Relaxed structures from a DFT study of gaseous SiH2(OtBu); name: (tert-butoxo)dihydridosilicon

They can include metastable forms and fragments. An ion may have rearranged or come apart. Learned potentials proposed many of the starting structures.

The neutral form of SiH2(OtBu) (4 C, 11 H, 1 O and 1 Si atoms, doublet), relaxed in ωB97X-D3(BJ):
17
pbc="F F F"
Si 2.174 1.184 0.428
H 2.527 2.629 0.345
H 2.812 0.436 -0.705
C -0.299 -0.252 -1.444
C -0.301 -0.015 0.067
C -1.698 0.36 0.558
C 0.224 -1.242 0.816
O 0.534 1.126 0.348
H 0.713 -0.499 -1.8
H -0.97 -1.085 -1.706
H -0.641 0.652 -1.969
H -2.412 -0.454 0.36
H -2.048 1.269 0.045
H -1.681 0.558 1.641
H 0.271 -1.041 1.897
H -0.437 -2.107 0.65
H 1.233 -1.518 0.467

The cation of SiH2(OtBu) (4 C, 11 H, 1 O and 1 Si atoms, charge +1, singlet), relaxed in ωB97X-D3(BJ):
17
pbc="F F F"
Si 2.078 1.382 0.402
H 2.568 2.742 0.151
H 2.906 0.375 1.081
C -0.611 -0.33 -1.578
C -0.323 -0.081 -0.107
C -1.54 0.417 0.656
C 0.36 -1.257 0.57
O 0.64 1.086 -0.096
H 0.299 -0.635 -2.118
H -1.348 -1.142 -1.667
H -1.028 0.569 -2.053
H -2.311 -0.368 0.65
H -1.958 1.316 0.182
H -1.29 0.642 1.704
H 0.609 -1.033 1.62
H -0.323 -2.119 0.574
H 1.27 -1.564 0.029

The anion of SiH2(OtBu) (4 C, 11 H, 1 O and 1 Si atoms, charge -1, singlet), relaxed in ωB97X-D3(BJ):
17
pbc="F F F"
Si -0.233 2.431 -1.128
H -0.388 2.736 0.389
H 1.316 2.51 -1.05
C 1.308 -0.069 0.357
C -0.133 -0.249 -0.143
C -1.111 -0.142 1.039
C -0.274 -1.63 -0.803
O -0.472 0.698 -1.131
H 1.427 0.918 0.829
H 1.57 -0.855 1.087
H 2.01 -0.117 -0.49
H -2.142 -0.304 0.682
H -0.884 -0.887 1.823
H -1.053 0.867 1.474
H -1.299 -1.749 -1.192
H -0.065 -2.448 -0.091
H 0.423 -1.71 -1.652

The neutral form of SiH(OtBu) (4 C, 10 H, 1 O and 1 Si atoms, singlet), relaxed in ωB97X-D3(BJ):
16
pbc="F F F"
Si 0.094 1.93 -2.049
H 1.261 0.958 -2.33
C 1.249 0.268 0.628
C -0.172 0.089 0.095
C -1.182 0.047 1.24
C -0.286 -1.16 -0.778
O -0.527 1.25 -0.696
H 1.529 -0.583 1.269
H 1.318 1.189 1.227
H 1.971 0.326 -0.2
H -2.205 -0.041 0.843
H -1.12 0.97 1.837
H -0.985 -0.813 1.9
H -1.307 -1.252 -1.178
H -0.061 -2.063 -0.189
H 0.423 -1.113 -1.619

The cation of SiH(OtBu) (4 C, 10 H, 1 O and 1 Si atoms, charge +1, doublet), relaxed in ωB97X-D3(BJ):
16
pbc="F F F"
Si 2.459 -0.263 -1.15
H 3.217 0.583 -2.139
C 0.139 -1.266 0.797
C -0.147 0.032 0.058
C -0.271 1.23 0.984
C -1.3 -0.084 -0.924
O 1.066 0.327 -0.798
H -0.72 -1.521 1.436
H 1.02 -1.168 1.452
H 0.288 -2.102 0.094
H -0.392 2.16 0.41
H 0.606 1.319 1.643
H -1.161 1.098 1.617
H -1.421 0.845 -1.5
H -2.228 -0.264 -0.362
H -1.153 -0.925 -1.618

The anion of SiH(OtBu) (4 C, 10 H, 1 O and 1 Si atoms, charge -1, doublet), relaxed in ωB97X-D3(BJ):
16
pbc="F F F"
Si 0.743 -2.501 1.189
H 1.617 -2.298 -0.088
C -0.515 -0.488 -1.228
C -0.157 0.025 0.176
C -1.209 1.047 0.633
C 1.229 0.688 0.16
O -0.193 -1.028 1.112
H 0.211 -1.253 -1.54
H -1.514 -0.953 -1.21
H -0.517 0.334 -1.966
H -0.967 1.401 1.648
H -2.202 0.57 0.666
H -1.254 1.916 -0.047
H 1.475 1.06 1.168
H 1.262 1.533 -0.55
H 1.992 -0.053 -0.124
